Relaxed structures: F-43m SiC(110) on Fm-3m CaO(100)

5 cells of SiC(110) on 6 of CaO(100), with [1-11] along [01-3]; the film is strained by +4.5% and −1.5% in the plane and −1.0% along its normal. The learned potential PET-MAD placed the film on the substrate, for up to three pairs of terminations. DFT then relaxed up to 6 Å on each side of the interface, with the rest of the substrate held and the rest of the film rigid, and the same atoms of each slab alone.

The interface (60 C, 48 Ca, 48 O and 60 Si atoms), relaxed in r2SCAN+rVV10:
216
Lattice="3.3892 6.7783 0 -6.7783 6.7783 0 0 0 50.4" pbc="T T F"
O -0.001 3.386 7.212
Ca -1.694 5.081 7.181
Ca 1.696 5.081 7.181
O -3.39 6.775 7.212
O -0.001 6.775 7.212
O 3.389 6.775 7.212
Ca -5.083 8.47 7.181
Ca -1.694 8.47 7.181
Ca 1.696 8.47 7.181
O -3.39 10.165 7.212
O -0.001 10.165 7.212
Ca -1.694 11.859 7.181
Ca -3.388 3.388 9.547
Ca 0.001 3.388 9.547
Ca -6.778 6.777 9.547
Ca -3.389 6.777 9.547
Ca 0.001 6.777 9.547
Ca -3.389 10.166 9.547
O -1.695 5.084 9.557
O 1.694 5.084 9.557
O -5.085 8.473 9.557
O -1.695 8.473 9.557
O 1.694 8.473 9.557
O -1.695 11.862 9.557
O 0 0 11.939
Ca -1.695 1.695 11.939
O -3.389 3.389 11.939
O 0 3.389 11.939
Ca -5.084 5.084 11.939
Ca -1.695 5.084 11.939
Ca 1.695 5.084 11.939
O -3.389 6.778 11.939
O 0 6.778 11.939
Ca -5.084 8.473 11.939
Ca -1.695 8.473 11.939
O -3.389 10.168 11.939
Ca 0 0 14.335
O -1.695 1.695 14.335
Ca -3.389 3.389 14.335
Ca 0 3.389 14.335
O -5.084 5.084 14.335
O -1.695 5.084 14.335
O 1.695 5.084 14.335
Ca -3.389 6.778 14.335
Ca 0 6.778 14.335
O -5.084 8.473 14.335
O -1.695 8.473 14.335
Ca -3.389 10.168 14.335
O 0 0 16.732
Ca -1.695 1.695 16.732
O -3.389 3.389 16.732
O 0 3.389 16.732
Ca -5.084 5.084 16.732
Ca -1.695 5.084 16.732
Ca 1.695 5.084 16.732
O -3.389 6.778 16.732
O 0 6.778 16.732
Ca -5.084 8.473 16.732
Ca -1.695 8.473 16.732
O -3.389 10.168 16.732
Ca 0 0 19.128
O -1.695 1.695 19.128
Ca -3.389 3.389 19.128
Ca 0 3.389 19.128
O -5.084 5.084 19.128
O -1.695 5.084 19.128
O 1.695 5.084 19.128
Ca -3.389 6.778 19.128
Ca 0 6.778 19.128
O -5.084 8.473 19.128
O -1.695 8.473 19.128
Ca -3.389 10.168 19.128
Ca -1.696 5.088 21.441
Ca -5.086 8.464 21.427
O -3.322 3.424 21.539
O -0.002 3.378 21.511
Ca -5.051 5.105 21.539
Ca 1.652 5.064 21.516
O -3.401 6.777 21.513
O -0.044 6.76 21.546
Ca -1.718 8.45 21.503
O -3.44 10.133 21.548
Ca -1.645 1.703 21.552
O -6.729 6.792 21.554
O 1.514 5.106 23.723
O -1.685 8.458 23.698
O -1.548 1.636 23.822
O -1.691 11.849 23.792
Ca -3.257 10.23 23.931
Ca 3.249 6.532 24.013
Ca 0.057 6.954 23.963
Ca -0.047 10.077 23.952
Ca 0.092 3.373 24.316
Ca -3.439 6.805 24.393
O -2.157 5.035 24.909
O -4.792 8.967 24.993
Si -2.13 4.437 26.5
C 0.287 9.631 26.545
C 2.362 5.551 26.621
C -5.136 6.872 26.593
C -2.502 8.259 26.579
Si -4.33 8.51 26.56
C -0.337 4.152 26.653
Si -1.469 9.682 26.843
Si 0.606 5.615 26.906
Si -0.074 0.23 26.951
C -2.735 5.511 27.99
Si -4.587 5.826 28.017
C -0.055 6.904 28.044
Si -1.936 7.206 28.004
Si 0.807 8.587 27.999
C -0.729 1.481 28.099
Si 0.16 3.136 28.087
C -4.788 9.58 28.061
C -2.067 10.933 28.07
Si -3.915 11.234 28.054
Si -0.19 0.401 29.647
C -0.371 4.146 29.62
Si -2.235 4.492 29.561
C 2.346 5.487 29.612
Si 0.479 5.834 29.632
C -5.102 6.841 29.595
C -2.397 8.198 29.6
Si -4.259 8.543 29.584
C 0.316 9.566 29.586
Si -1.547 9.889 29.623
C -0.709 1.438 31.133
Si 0.141 3.134 31.128
C -2.74 5.496 31.109
Si -4.6 5.842 31.117
C -0.031 6.868 31.124
Si -1.902 7.195 31.116
Si 0.817 8.564 31.113
C -4.775 9.561 31.118
C -2.063 10.923 31.125
Si -3.929 11.254 31.128
Si -0.199 0.416 32.649
C -0.367 4.143 32.649
Si -2.233 4.483 32.649
C 2.344 5.498 32.649
Si 0.479 5.839 32.649
C -5.112 6.854 32.649
C -2.401 8.21 32.649
Si -4.266 8.55 32.649
C 0.311 9.565 32.649
Si -1.555 9.906 32.649
C -0.706 1.431 34.172
Si 0.14 3.127 34.172
C -2.739 5.498 34.172
Si -4.605 5.839 34.172
C -0.028 6.854 34.172
Si -1.894 7.194 34.172
Si 0.818 8.55 34.172
C -4.773 9.565 34.172
C -2.062 10.921 34.172
Si -3.927 11.261 34.172
Si -0.199 0.416 35.694
C -0.367 4.143 35.694
Si -2.233 4.483 35.694
C 2.344 5.498 35.694
Si 0.479 5.839 35.694
C -5.112 6.854 35.694
C -2.401 8.21 35.694
Si -4.266 8.55 35.694
C 0.311 9.565 35.694
Si -1.555 9.906 35.694
C -0.706 1.431 37.217
Si 0.14 3.127 37.217
C -2.739 5.498 37.217
Si -4.605 5.839 37.217
C -0.028 6.854 37.217
Si -1.894 7.194 37.217
Si 0.818 8.55 37.217
C -4.773 9.565 37.217
C -2.062 10.921 37.217
Si -3.927 11.261 37.217
Si -0.199 0.421 38.739
C -0.368 4.149 38.736
Si -2.232 4.488 38.739
C 2.343 5.505 38.736
Si 0.479 5.843 38.739
C -5.113 6.861 38.736
C -2.402 8.217 38.736
Si -4.266 8.555 38.739
C 0.309 9.572 38.736
Si -1.555 9.91 38.739
Si 0.139 3.125 40.236
Si -4.606 5.836 40.236
Si -1.894 7.192 40.236
Si 0.817 8.548 40.236
Si -3.928 11.259 40.236
C -0.706 1.429 40.261
C -2.74 5.496 40.261
C -0.028 6.851 40.261
C -4.773 9.563 40.261
C -2.062 10.918 40.261
Si -0.201 0.418 41.837
C -0.384 4.173 41.801
Si -2.235 4.485 41.837
C 2.327 5.528 41.801
Si 0.477 5.841 41.837
C -5.129 6.884 41.801
C -2.418 8.24 41.801
Si -4.268 8.552 41.837
C 0.294 9.595 41.801
Si -1.557 9.908 41.837
Si 0.237 2.927 43.019
Si -4.508 5.638 43.019
Si -1.797 6.994 43.019
Si 0.915 8.35 43.019
Si -3.83 11.061 43.019
C -0.734 1.482 43.252
C -2.768 5.549 43.252
C -0.056 6.904 43.252
C -4.801 9.616 43.252
C -2.09 10.971 43.252

The strained slab of F-43m SiC(110) alone (60 C and 60 Si atoms), relaxed in r2SCAN+rVV10:
120
Lattice="3.3892 6.7783 0 -6.7783 6.7783 0 0 0 30.24" pbc="T T F"
C -0.392 4.19 6.792
C 2.319 5.545 6.792
C -5.137 6.901 6.793
C -2.425 8.257 6.793
C 0.286 9.612 6.793
Si -0.107 0.229 7.003
Si -2.14 4.297 7.004
Si 0.571 5.652 7.003
Si -4.173 8.364 7.004
Si -1.462 9.72 7.004
C -0.722 1.459 8.241
Si 0.139 3.127 8.205
C -2.755 5.526 8.242
Si -4.606 5.839 8.205
C -0.044 6.881 8.241
Si -1.895 7.194 8.205
Si 0.817 8.55 8.206
C -4.789 9.594 8.241
C -2.077 10.949 8.241
Si -3.928 11.262 8.205
Si -0.192 0.4 9.8
C -0.361 4.127 9.789
Si -2.225 4.467 9.801
C 2.35 5.482 9.789
Si 0.485 5.823 9.801
C -5.106 6.838 9.789
C -2.395 8.194 9.788
Si -4.26 8.534 9.8
C 0.317 9.55 9.789
Si -1.548 9.89 9.8
C -0.706 1.427 11.309
Si 0.14 3.123 11.307
C -2.739 5.495 11.31
Si -4.604 5.835 11.307
C -0.028 6.85 11.31
Si -1.893 7.191 11.306
Si 0.818 8.546 11.307
C -4.773 9.562 11.31
C -2.062 10.917 11.31
Si -3.926 11.258 11.307
Si -0.196 0.409 12.835
C -0.364 4.135 12.835
Si -2.23 4.476 12.835
C 2.347 5.491 12.835
Si 0.482 5.831 12.835
C -5.109 6.847 12.835
C -2.398 8.202 12.835
Si -4.263 8.543 12.835
C 0.314 9.558 12.835
Si -1.552 9.898 12.835
C -0.703 1.424 14.358
Si 0.143 3.12 14.358
C -2.737 5.491 14.358
Si -4.602 5.831 14.358
C -0.025 6.847 14.358
Si -1.891 7.187 14.358
Si 0.821 8.543 14.358
C -4.77 9.558 14.358
C -2.059 10.914 14.358
Si -3.924 11.254 14.358
Si -0.196 0.409 15.881
C -0.364 4.135 15.881
Si -2.23 4.476 15.881
C 2.347 5.491 15.881
Si 0.482 5.831 15.881
C -5.109 6.847 15.881
C -2.398 8.202 15.881
Si -4.263 8.543 15.881
C 0.314 9.558 15.881
Si -1.552 9.898 15.881
C -0.703 1.424 17.404
Si 0.143 3.12 17.404
C -2.737 5.491 17.404
Si -4.602 5.831 17.404
C -0.025 6.847 17.404
Si -1.891 7.187 17.404
Si 0.821 8.543 17.404
C -4.77 9.558 17.404
C -2.059 10.914 17.404
Si -3.924 11.254 17.404
Si -0.196 0.413 18.926
C -0.366 4.142 18.923
Si -2.23 4.48 18.926
C 2.346 5.498 18.923
Si 0.482 5.836 18.926
C -5.111 6.854 18.923
C -2.399 8.209 18.923
Si -4.263 8.547 18.926
C 0.312 9.565 18.923
Si -1.552 9.903 18.926
C -0.703 1.422 20.447
Si 0.142 3.118 20.423
C -2.737 5.489 20.447
Si -4.603 5.829 20.423
C -0.025 6.844 20.447
Si -1.891 7.185 20.423
Si 0.82 8.541 20.423
C -4.77 9.556 20.447
C -2.059 10.911 20.447
Si -3.925 11.252 20.423
Si -0.198 0.411 22.023
C -0.382 4.166 21.987
Si -2.232 4.478 22.023
C 2.33 5.521 21.987
Si 0.48 5.833 22.023
C -5.126 6.877 21.987
C -2.415 8.233 21.987
Si -4.265 8.545 22.023
C 0.296 9.588 21.987
Si -1.554 9.9 22.023
Si 0.24 2.92 23.206
Si -4.505 5.631 23.206
Si -1.794 6.987 23.206
Si 0.917 8.342 23.206
Si -3.827 11.054 23.206
C -0.731 1.474 23.438
C -2.765 5.542 23.438
C -0.053 6.897 23.438
C -4.798 9.609 23.438
C -2.087 10.964 23.438
